Relaxed structures from a DFT study of interstitial Zr in Si (Fd-3m)

They can include metastable forms and reference structures, such as a clean host or a free molecule. Learned potentials proposed many of the starting structures, and made any amorphous part.

A periodic cell (Si256Zr), relaxed in HSE06:
257
Lattice="-10.8781 10.8781 10.8781 10.8781 -10.8781 10.8781 10.8781 10.8781 -10.8781" pbc="T T T"
Si 8.299 10.868 -8.167
Si 6.913 9.403 -6.8
Si 6.796 14.957 -6.788
Si 8.203 8.113 -5.378
Si 14.954 4.088 -4.09
Si 6.779 6.781 -4.061
Si 12.238 6.8 -4.081
Si 9.535 9.537 -4.061
Si 6.796 12.249 -4.081
Si 4.089 14.994 -4.043
Si 5.439 2.714 -2.715
Si 10.877 2.721 -2.72
Si 2.718 5.438 -2.72
Si 8.158 5.431 -2.712
Si 13.596 5.439 -2.72
Si 5.431 8.165 -2.716
Si 10.885 8.159 -2.713
Si 2.716 10.876 -2.711
Si 8.152 10.886 -2.717
Si 5.441 13.601 -2.711
Si 2.716 16.34 -2.697
Si 4.08 1.356 -1.357
Si 9.517 1.364 -1.358
Si 1.36 4.078 -1.359
Si 6.796 4.076 -1.355
Si 12.238 4.079 -1.36
Si 4.074 6.8 -1.359
Si 9.517 6.8 -1.36
Si 14.952 6.8 -1.358
Si 6.796 9.52 -1.36
Si 4.079 12.237 -1.359
Si 1.361 14.956 -1.356
Si 5.44 -0.001 0.002
Si 10.874 0.008 0.006
Si 2.72 2.718 0
Si 8.157 2.721 0.003
Si 13.599 2.718 -0.003
Si 0.007 5.446 0
Si 5.436 5.441 -0.001
Si 10.877 5.44 -0.002
Si 16.309 5.443 0.006
Si 2.717 8.162 0.001
Si 8.157 8.16 -0.002
Si -0.004 10.876 0.003
Si 5.438 10.879 0.001
Si 2.721 13.595 0.001
Si 8.155 13.599 0.001
Si 0.004 16.313 0.002
Si 17.789 1.36 1.247
Si -1.323 20.366 1.33
Si 4.08 -1.354 1.365
Si 9.517 -1.358 1.362
Si 1.361 1.358 1.359
Si 6.798 1.359 1.36
Si 12.239 1.371 1.362
Si -1.344 4.098 1.379
Si 4.079 4.08 1.359
Si 9.514 4.086 1.359
Si 14.945 4.079 1.362
Si 1.362 6.803 1.362
Si 6.796 6.801 1.358
Si 12.231 6.803 1.359
Si -1.362 9.516 1.362
Si 4.08 9.518 1.359
Si 9.516 9.521 1.358
Si 1.364 12.232 1.359
Si 6.798 12.237 1.36
Si -1.35 14.943 1.359
Si 4.085 14.953 1.359
Si 1.373 17.666 1.359
Si 5.44 -2.718 2.719
Si 10.874 -2.714 2.727
Si 2.721 0.003 2.723
Si 8.157 0 2.72
Zr 16.31 0.007 2.726
Si 0.015 2.727 2.724
Si 5.438 2.718 2.717
Si 10.869 2.723 2.717
Si -2.726 5.443 2.727
Si 2.725 5.444 2.719
Si 8.154 5.443 2.717
Si 13.594 5.448 2.717
Si -0.002 8.157 2.722
Si 5.439 8.161 2.718
Si 10.873 8.163 2.717
Si 2.721 10.875 2.72
Si 8.156 10.877 2.718
Si 0.006 13.589 2.718
Si 5.441 13.596 2.72
Si -2.708 16.301 2.713
Si 2.728 16.31 2.718
Si 0.016 19.024 2.713
Si 13.573 0.052 2.771
Si 16.264 2.746 2.772
Si 4.08 -4.077 4.076
Si 9.517 -4.078 4.084
Si 1.361 -1.36 4.077
Si 6.798 -1.36 4.078
Si 12.239 -1.357 4.09
Si -1.329 1.377 4.096
Si 4.08 1.362 4.081
Si 9.517 1.359 4.079
Si 1.37 4.088 4.082
Si 6.799 4.075 4.073
Si 12.201 4.116 4.069
Si -1.362 6.8 4.084
Si 4.082 6.801 4.078
Si 9.503 6.813 4.075
Si -4.08 9.518 4.078
Si 1.359 9.518 4.079
Si 6.793 9.524 4.077
Si -1.363 12.237 4.076
Si 4.076 12.24 4.078
Si 9.515 12.234 4.078
Si -4.079 14.955 4.077
Si 1.36 14.956 4.074
Si -1.352 17.668 4.067
Si 14.808 1.512 4.227
Si 5.439 -5.434 5.433
Si 10.877 -5.44 5.44
Si 2.72 -2.719 5.438
Si 8.157 -2.717 5.441
Si 13.599 -2.723 5.436
Si 0.015 0.005 5.446
Si 5.438 -0.003 5.437
Si 10.869 -0.003 5.442
Si -2.717 2.718 5.437
Si 2.722 2.722 5.442
Si 8.157 2.717 5.437
Si -5.438 5.448 5.442
Si 0 5.439 5.44
Si 5.44 5.432 5.43
Si 10.855 5.462 5.442
Si -2.723 8.16 5.441
Si 2.72 8.159 5.438
Si 8.15 8.166 5.436
Si -5.437 10.878 5.437
Si -0.006 10.878 5.433
Si 5.435 10.881 5.437
Si -2.72 13.597 5.438
Si 2.716 13.6 5.436
Si 8.158 13.596 5.438
Si -5.445 16.301 5.446
Si 0.003 16.314 5.438
Si 16.265 0.052 5.462
Si 13.489 2.827 5.548
Si 6.795 -4.075 6.796
Si 12.238 -4.079 6.798
Si 4.079 -1.361 6.799
Si 9.514 -1.361 6.805
Si 14.946 -1.357 6.797
Si 12.2 1.348 6.836
Si 1.37 1.362 6.808
Si 6.799 1.354 6.794
Si -1.36 4.079 6.798
Si 4.083 4.078 6.797
Si 9.513 4.078 6.797
Si -4.08 6.803 6.805
Si 1.361 6.8 6.798
Si 6.799 6.788 6.785
Si 12.239 6.803 6.797
Si -6.793 9.518 6.795
Si -1.365 9.521 6.795
Si 4.081 9.518 6.797
Si 9.528 9.517 6.785
Si -4.079 12.238 6.799
Si 1.35 12.24 6.788
Si 6.799 12.236 6.797
Si -6.802 14.947 6.807
Si -1.361 14.957 6.797
Si 5.445 8.146 8.142
Si 2.712 10.883 8.143
Si 8.17 10.871 8.142
Si 5.433 13.605 8.143
Si 8.158 -5.432 8.151
Si 5.436 -2.721 8.16
Si 10.877 -2.722 8.159
Si 2.725 0 8.163
Si 8.154 -0.002 8.162
Si 0 2.721 8.159
Si 5.44 2.711 8.152
Si 10.855 2.722 8.181
Si -2.718 5.44 8.159
Si 2.72 5.436 8.155
Si 8.156 5.435 8.154
Si -5.437 8.162 8.163
Si -0.008 8.159 8.151
Si 10.882 8.161 8.155
Si -8.15 10.876 8.152
Si -2.719 10.88 8.16
Si 6.779 -6.781 9.502
Si 9.517 -4.079 9.519
Si 1.362 -1.357 9.523
Si 6.796 -1.362 9.52
Si 12.231 -1.361 9.522
Si -1.362 1.364 9.519
Si 4.082 1.359 9.521
Si 9.503 1.356 9.533
Si -4.079 4.085 9.522
Si 1.361 4.078 9.519
Si 6.799 4.065 9.508
Si -6.796 6.813 9.533
Si -1.361 6.8 9.519
Si 4.091 6.79 9.509
Si 9.527 6.789 9.509
Si -9.505 9.517 9.508
Si -4.078 9.521 9.52
Si 1.341 9.537 9.502
Si 6.828 9.488 9.481
Si 9.527 12.225 9.509
Si 4.062 12.255 9.487
Si 5.447 10.868 10.737
Si 8.203 -8.099 10.833
Si 2.658 8.113 10.833
Si 2.717 -2.718 10.881
Si 8.157 -2.721 10.879
Si -0.003 0.002 10.877
Si 5.439 -0.001 10.88
Si 2.72 2.719 10.878
Si 8.15 2.717 10.886
Si -5.437 5.443 10.882
Si -0.008 5.431 10.878
Si 5.445 5.423 10.866
Si 8.173 8.143 10.863
Si -8.157 8.166 10.886
Si -2.719 8.16 10.879
Si -10.863 10.872 10.866
Si 4.079 9.404 12.123
Si 6.796 -4.079 12.24
Si 4.08 -1.36 12.238
Si 1.359 1.359 12.237
Si 6.793 1.358 12.243
Si -1.365 4.076 12.24
Si 4.08 4.077 12.237
Si -4.078 6.801 12.24
Si 6.828 6.761 12.208
Si 1.34 6.781 12.257
Si 5.438 -2.719 13.598
Si 2.721 0 13.595
Si 8.156 -0.001 13.597
Si -0.006 2.714 13.597
Si 5.435 2.717 13.601
Si -2.719 5.441 13.6
Si 2.711 5.423 13.603
Si 5.448 8.018 13.588
Si 4.079 -4.079 14.957
Si 1.363 -1.361 14.951
Si 4.076 1.358 14.96
Si -4.079 4.08 14.957
Si 1.35 4.068 14.96
Si 4.062 6.768 14.974
Si 2.721 -2.719 16.315
Si 0.006 -0.002 16.308
Si 2.716 2.716 16.32
Si 1.36 1.355 17.676
Si -1.361 4.078 17.676
Si 0.003 2.718 19.034

A periodic cell (Si256Zr, net moment 2 μB), relaxed in HSE06:
257
Lattice="-10.8781 10.8781 10.8781 10.8781 -10.8781 10.8781 10.8781 10.8781 -10.8781" pbc="T T T"
Si 9.507 6.789 -6.788
Si 6.788 9.507 -6.788
Si 5.438 5.438 -5.438
Si 13.658 8.089 -5.37
Si 8.156 8.157 -5.437
Si 10.872 10.872 -5.39
Si 8.089 13.658 -5.37
Si 9.515 4.074 -4.074
Si 6.797 6.797 -4.078
Si 12.221 6.773 -4.054
Si 4.074 9.515 -4.075
Si 9.507 9.507 -4.069
Si 6.773 12.221 -4.054
Si 10.877 2.716 -2.717
Si 16.316 2.72 -2.721
Si 8.157 5.438 -2.718
Si 13.598 5.426 -2.707
Si 5.438 8.157 -2.718
Si 10.872 8.156 -2.709
Si 2.716 10.877 -2.717
Si 8.156 10.872 -2.709
Si 5.426 13.598 -2.707
Si 2.72 16.316 -2.721
Si 9.518 1.358 -1.358
Si 14.953 1.362 -1.363
Si 6.799 4.078 -1.358
Si 12.235 4.071 -1.352
Si 4.078 6.8 -1.358
Si 9.515 6.794 -1.354
Si 1.358 9.518 -1.359
Si 6.794 9.515 -1.354
Si 4.071 12.235 -1.352
Si 1.361 14.953 -1.363
Si 2.771 2.771 -0.052
Si 10.878 0.001 0.002
Si 16.31 0.005 -0.001
Si 8.159 2.718 0.001
Si 13.596 2.715 0.004
Si 5.445 5.445 0
Si 10.877 5.436 0.003
Si 2.718 8.159 0.001
Si 8.158 8.158 0.002
Si 0.001 10.878 0.002
Si 5.436 10.877 0.003
Si 10.876 10.876 0.001
Si 2.715 13.596 0.004
Si 0.005 16.31 -0.001
Si 1.437 1.437 1.282
Si 9.519 -1.359 1.36
Si 14.956 -1.359 1.361
Si 6.8 1.359 1.361
Si 12.237 1.357 1.362
Si 17.672 1.367 1.352
Si 4.095 4.095 1.376
Si 9.518 4.078 1.362
Si 14.953 4.082 1.358
Si 1.359 6.8 1.361
Si 6.802 6.802 1.364
Si 12.236 6.8 1.359
Si -1.359 9.519 1.36
Si 4.078 9.518 1.362
Si 9.518 9.518 1.36
Si 1.357 12.238 1.362
Si 6.8 12.236 1.359
Si -1.359 14.956 1.361
Si 4.082 14.953 1.358
Si 1.367 17.673 1.352
Si 10.878 -2.718 2.719
Si 16.307 -2.722 2.725
Zr 0.009 0.01 2.71
Si 2.831 -0.02 2.739
Si 8.16 0 2.72
Si 13.596 -0.002 2.721
Si 18.987 -0.006 2.725
Si 5.452 2.726 2.726
Si 10.878 2.717 2.718
Si 16.31 2.72 2.714
Si -0.02 2.832 2.739
Si 8.164 5.443 2.721
Si 13.595 5.441 2.717
Si 2.726 5.452 2.726
Si 0 8.16 2.72
Si 5.443 8.164 2.721
Si 10.879 8.16 2.719
Si -2.718 10.878 2.719
Si 2.717 10.878 2.718
Si 8.16 10.879 2.719
Si -0.002 13.596 2.721
Si 5.44 13.595 2.717
Si -2.722 16.307 2.725
Si 2.72 16.31 2.714
Si -0.006 18.987 2.725
Si 9.518 -4.077 4.076
Si 6.799 -1.359 4.078
Si 12.237 -1.361 4.08
Si 4.104 1.378 4.099
Si 9.519 1.359 4.078
Si 14.956 1.359 4.078
Si 1.377 4.104 4.099
Si 6.808 4.086 4.082
Si 12.239 4.076 4.075
Si -1.359 6.799 4.078
Si 4.086 6.808 4.082
Si 9.522 6.801 4.079
Si -4.077 9.518 4.076
Si 1.359 9.519 4.078
Si 6.801 9.522 4.079
Si -1.361 12.237 4.08
Si 4.076 12.239 4.075
Si 1.359 14.956 4.078
Si 1.489 -1.439 4.158
Si -1.439 1.49 4.158
Si 10.876 -5.435 5.434
Si 8.159 -2.718 5.437
Si 13.595 -2.72 5.44
Si 5.452 0.006 5.446
Si 10.878 0.001 5.437
Si 16.307 -0.006 5.441
Si 2.724 2.724 5.442
Si 8.161 2.717 5.439
Si 13.597 2.718 5.438
Si 5.44 5.44 5.439
Si 10.879 5.433 5.432
Si 0.006 5.453 5.446
Si -2.718 8.159 5.437
Si 2.717 8.161 5.439
Si 8.16 8.16 5.439
Si 13.595 8.159 5.436
Si -5.435 10.877 5.434
Si 0.001 10.878 5.437
Si 5.433 10.88 5.433
Si -2.72 13.595 5.44
Si 2.718 13.598 5.438
Si -0.006 16.307 5.441
Si 6.8 -4.078 6.797
Si 12.234 -4.076 6.796
Si 9.518 -1.356 6.796
Si 4.098 -1.346 6.818
Si 1.367 1.367 6.803
Si 6.808 1.361 6.808
Si 12.238 1.358 6.797
Si -1.346 4.098 6.818
Si 4.081 4.081 6.801
Si 9.522 4.073 6.793
Si 14.956 4.078 6.798
Si -4.078 6.8 6.797
Si 1.361 6.809 6.808
Si 6.8 6.8 6.797
Si 12.239 6.79 6.789
Si -1.356 9.518 6.796
Si 4.073 9.522 6.793
Si 9.519 9.519 6.798
Si -4.076 12.234 6.796
Si 1.358 12.238 6.798
Si 6.79 12.239 6.789
Si 4.078 14.956 6.798
Si 8.158 5.429 8.149
Si 5.429 8.158 8.149
Si 10.884 8.151 8.145
Si 8.151 10.884 8.145
Si 8.158 -5.438 8.157
Si 13.598 -5.433 8.152
Si 5.448 -2.72 8.168
Si 10.876 -2.714 8.155
Si 2.72 0.005 8.165
Si 8.165 0.001 8.164
Si 0.005 2.72 8.166
Si 5.441 2.72 8.16
Si 10.88 2.717 8.157
Si -2.72 5.448 8.168
Si 2.72 5.441 8.16
Si -5.438 8.158 8.157
Si 0.001 8.165 8.164
Si -2.715 10.877 8.155
Si 2.717 10.88 8.157
Si -5.433 13.598 8.152
Si 6.796 -6.797 9.516
Si 12.221 -6.783 9.502
Si 4.078 -4.078 9.52
Si 9.515 -4.07 9.511
Si 1.359 -1.359 9.519
Si 6.804 -1.356 9.524
Si -1.359 1.359 9.519
Si 4.082 1.362 9.522
Si 9.522 1.36 9.522
Si -4.078 4.078 9.52
Si 1.361 4.082 9.522
Si 6.8 4.078 9.52
Si -6.797 6.796 9.516
Si -1.356 6.804 9.524
Si 4.078 6.8 9.52
Si 9.532 6.779 9.499
Si -4.07 9.515 9.511
Si 1.36 9.523 9.522
Si 6.78 9.532 9.499
Si -6.783 12.221 9.502
Si 8.089 8.089 10.817
Si 10.858 10.858 10.766
Si 8.156 -8.154 10.873
Si 5.437 -5.437 10.878
Si 10.872 -5.426 10.871
Si 2.718 -2.718 10.878
Si 8.159 -2.717 10.88
Si 5.44 0.002 10.88
Si -2.718 2.718 10.878
Si 2.715 2.716 10.879
Si 8.16 2.719 10.879
Si -5.438 5.438 10.878
Si 0.002 5.441 10.88
Si 5.426 5.426 10.877
Si -8.154 8.156 10.873
Si -2.717 8.159 10.88
Si 2.719 8.16 10.879
Si -5.426 10.872 10.871
Si 9.439 9.439 12.108
Si 9.499 -6.774 12.22
Si 6.79 -4.069 12.236
Si 4.076 -1.356 12.237
Si 1.357 1.357 12.238
Si 6.8 1.36 12.24
Si -1.356 4.076 12.237
Si 4.071 4.071 12.24
Si -4.07 6.79 12.236
Si 1.36 6.8 12.24
Si -6.774 9.499 12.22
Si 6.773 6.773 12.255
Si 8.151 -5.426 13.592
Si 5.433 -2.713 13.596
Si 2.717 0.001 13.597
Si 0.001 2.717 13.597
Si 5.436 2.717 13.599
Si -2.713 5.434 13.596
Si 2.716 5.436 13.599
Si -5.426 8.151 13.592
Si 6.78 -6.78 14.943
Si -6.78 6.779 14.943
Si 4.073 -4.074 14.953
Si 1.359 -1.359 14.956
Si -1.359 1.359 14.956
Si 4.078 1.358 14.957
Si -4.074 4.073 14.953
Si 1.358 4.078 14.957
Si 6.794 4.074 14.96
Si 4.073 6.794 14.96
Si 5.429 -5.43 16.317
Si 0 0 16.315
Si -2.719 2.717 16.314
Si 2.718 2.718 16.317
Si -5.43 5.429 16.317
Si 4.086 -1.363 17.667
Si 1.359 1.359 17.675
Si -1.363 4.086 17.667
Si 4.078 4.078 17.676
Si 2.726 -0.006 19.023
Si -0.006 2.726 19.023
Si 1.377 -1.38 20.371
Si -1.38 1.378 20.371

A periodic cell (Si256Zr, charge +2, net moment 2 μB), relaxed in DD-r2SCAN (8.5% exact exchange):
257
Lattice="-10.8755 10.8755 10.8755 10.8755 -10.8755 10.8755 10.8755 10.8755 -10.8755" pbc="T T T"
Si 8.279 10.878 -8.154
Si 6.91 9.463 -6.683
Si 8.226 8.075 -5.367
Si 5.439 10.878 -5.314
Si 6.778 6.771 -4.052
Si 12.237 6.798 -4.079
Si 9.536 9.53 -4.057
Si 4.091 14.975 -4.057
Si 4.053 9.492 -4.042
Si 6.824 12.263 -4.04
Si 5.437 2.716 -2.718
Si 10.873 2.718 -2.719
Si 2.719 5.436 -2.717
Si 8.16 5.424 -2.705
Si 13.595 5.439 -2.72
Si 5.437 8.148 -2.697
Si 10.885 8.151 -2.708
Si 2.71 10.876 -2.697
Si 8.165 10.874 -2.697
Si 5.436 13.604 -2.698
Si 2.712 16.323 -2.708
Si 4.078 1.358 -1.359
Si 1.361 4.077 -1.358
Si 6.792 4.072 -1.354
Si 12.228 4.085 -1.365
Si 9.513 6.798 -1.356
Si 1.359 14.952 -1.356
Si 4.073 6.789 -1.348
Si 1.35 9.512 -1.348
Si 6.796 9.516 -1.349
Si 4.077 12.235 -1.349
Si 5.436 0.001 0.001
Si 2.723 2.72 -0.001
Si 8.152 2.716 0.002
Si 13.587 2.727 -0.005
Si 0.009 5.448 -0.005
Si 5.438 5.434 0.006
Si 10.873 5.439 0.002
Si 2.718 8.157 0.004
Si 8.157 8.155 0.006
Si -0.005 10.877 0.006
Si 5.435 10.874 0.007
Si 2.716 13.596 0.006
Si 8.15 13.589 0.003
Si 0 16.312 0.002
Si 12.214 1.375 1.341
Si 17.786 1.474 1.308
Si 14.928 4.114 1.336
Si -1.325 20.367 1.336
Si 4.08 -1.361 1.359
Si 9.505 -1.36 1.36
Si 1.368 1.36 1.36
Si 6.793 1.359 1.361
Si -1.34 4.099 1.374
Si 4.079 4.077 1.363
Si 9.508 4.082 1.355
Si 1.362 6.801 1.365
Si 6.795 6.797 1.361
Si 12.225 6.808 1.356
Si -1.362 9.517 1.363
Si 4.076 9.515 1.363
Si 9.513 9.519 1.361
Si 1.358 12.234 1.361
Si 6.793 12.232 1.363
Si 4.08 14.952 1.361
Si 1.369 17.664 1.356
Si 5.436 -2.718 2.721
Si 2.724 -0.002 2.718
Si 8.149 0 2.719
Si 13.523 -0.026 2.694
Zr 16.305 -0.007 2.712
Si 0.02 2.728 2.718
Si 5.437 2.718 2.72
Si 10.858 2.721 2.721
Si 16.315 2.842 2.722
Si 2.724 5.442 2.718
Si 8.153 5.438 2.72
Si -2.711 5.459 2.718
Si 13.585 5.459 2.72
Si 0.003 8.163 2.718
Si 5.438 8.157 2.719
Si 10.871 8.162 2.721
Si -2.721 10.876 2.72
Si 2.718 10.877 2.719
Si 8.155 10.876 2.72
Si -0.001 13.592 2.72
Si 5.437 13.594 2.72
Si -2.718 16.297 2.721
Si 2.723 16.309 2.721
Si 0.02 19.024 2.72
Si 4.078 -4.079 4.078
Si 1.368 -1.36 4.079
Si 6.793 -1.359 4.079
Si 12.214 -1.378 4.094
Si -1.322 1.388 4.107
Si 4.08 1.357 4.076
Si 9.505 1.359 4.079
Si -4.051 4.116 4.107
Si 1.37 4.087 4.082
Si 6.795 4.078 4.077
Si 12.207 4.104 4.061
Si -1.352 6.809 4.082
Si 4.081 6.799 4.078
Si 9.509 6.802 4.074
Si 1.36 9.52 4.077
Si 6.796 9.517 4.076
Si -1.361 12.234 4.077
Si 4.078 12.235 4.076
Si 9.514 12.233 4.078
Si -4.08 14.944 4.079
Si 1.364 14.948 4.074
Si 6.794 14.953 4.078
Si -1.335 17.646 4.061
Si 14.9 1.473 4.193
Si 5.437 -5.438 5.436
Si 10.873 -5.439 5.437
Si 2.723 -2.72 5.44
Si 8.152 -2.717 5.435
Si 13.587 -2.725 5.446
Si 0.02 -0.001 5.448
Si 5.437 0 5.438
Si 10.858 0.001 5.44
Si -2.709 2.73 5.45
Si 2.721 2.713 5.433
Si 8.15 2.72 5.44
Si 0.001 5.44 5.435
Si 5.436 5.435 5.434
Si -5.44 5.459 5.448
Si 10.861 5.451 5.443
Si -2.726 8.159 5.433
Si 2.717 8.156 5.432
Si 8.152 8.158 5.435
Si -5.439 10.876 5.438
Si -0.004 10.875 5.434
Si 5.437 10.875 5.432
Si -2.719 13.589 5.44
Si 2.719 13.591 5.435
Si -5.438 16.297 5.44
Si 0.012 16.3 5.443
Si 13.512 2.789 5.509
Si 6.792 -4.073 6.792
Si 12.228 -4.085 6.805
Si 4.079 -1.357 6.796
Si 9.508 -1.365 6.801
Si 12.207 1.341 6.824
Si 1.37 1.362 6.806
Si 6.795 1.357 6.797
Si -1.351 4.088 6.807
Si 4.082 4.068 6.787
Si 9.512 4.077 6.796
Si -4.077 6.809 6.806
Si 1.36 6.799 6.793
Si 6.8 6.791 6.79
Si 12.235 6.8 6.796
Si -6.796 9.517 6.796
Si -1.371 9.521 6.787
Si 4.077 9.516 6.788
Si 9.518 9.511 6.791
Si -4.082 12.234 6.797
Si 1.352 12.239 6.79
Si 6.796 12.235 6.788
Si -1.362 14.951 6.796
Si 4.072 14.957 6.791
Si 8.16 -5.425 8.144
Si 2.711 5.418 8.137
Si -0.021 8.15 8.137
Si 5.435 8.152 8.139
Si 2.713 10.874 8.139
Si 8.157 10.877 8.141
Si 5.438 13.596 8.141
Si 5.438 -2.714 8.154
Si 10.873 -2.718 8.159
Si 2.724 -0.001 8.161
Si 8.153 0 8.158
Si 0.001 2.716 8.159
Si 5.436 2.714 8.155
Si 10.861 2.723 8.17
Si -2.723 5.44 8.159
Si 8.154 5.437 8.156
Si -5.44 8.163 8.161
Si 10.876 8.158 8.156
Si -8.153 10.877 8.153
Si -2.724 10.875 8.155
Si 6.778 -6.771 9.49
Si 4.073 -4.067 9.508
Si 9.513 -4.075 9.518
Si 1.362 -1.355 9.52
Si 6.795 -1.358 9.516
Si -1.352 1.362 9.528
Si 4.081 1.358 9.518
Si 9.509 1.355 9.522
Si -4.077 4.087 9.528
Si 1.36 4.073 9.518
Si 6.8 4.07 9.51
Si -6.793 6.801 9.52
Si -1.366 6.799 9.518
Si 4.094 6.762 9.482
Si 9.522 6.791 9.511
Si -9.506 9.512 9.508
Si -4.081 9.52 9.518
Si 1.323 9.533 9.482
Si 6.812 9.497 9.497
Si -1.369 12.239 9.51
Si 4.058 12.25 9.497
Si 8.226 -8.086 10.794
Si 2.611 8.05 10.769
Si 5.411 10.85 10.806
Si 5.437 -5.417 10.868
Si 2.718 -2.715 10.876
Si 8.157 -2.714 10.875
Si 0.003 -0.001 10.882
Si 5.438 -0.001 10.877
Si 2.717 2.713 10.875
Si 8.152 2.715 10.878
Si -5.44 5.441 10.882
Si -0.021 5.418 10.869
Si 5.435 5.42 10.871
Si -8.154 8.157 10.876
Si -2.726 8.156 10.875
Si 8.163 8.151 10.87
Si -10.855 10.876 10.868
Si -0.019 10.873 10.871
Si 3.946 9.385 12.105
Si 6.796 -4.068 12.236
Si 4.076 -1.357 12.234
Si 1.36 1.358 12.239
Si 6.796 1.356 12.236
Si -1.371 4.068 12.241
Si 4.077 4.068 12.235
Si 9.518 4.071 12.23
Si -4.081 6.799 12.239
Si 6.812 6.777 12.217
Si 1.323 6.762 12.252
Si 5.435 -2.713 13.593
Si 2.718 -0.001 13.596
Si -0.004 2.714 13.594
Si 5.436 2.712 13.595
Si -2.724 5.435 13.594
Si 2.713 5.42 13.593
Si 5.411 8.086 13.57
Si -0.019 8.152 13.593
Si 4.077 -4.068 14.955
Si 1.358 -1.358 14.953
Si 6.793 -1.356 14.952
Si 4.078 1.356 14.954
Si 1.352 4.07 14.958
Si -1.369 6.791 14.958
Si 4.058 6.777 14.97
Si 2.716 -2.714 16.315
Si -0.001 0 16.312
Si -2.719 2.72 16.309
Si 2.719 2.715 16.311
Si 1.364 1.355 17.667
Si -1.362 4.077 17.67
Si 4.072 4.072 17.677
Si 0.012 2.724 19.019
Si -1.334 1.341 20.366
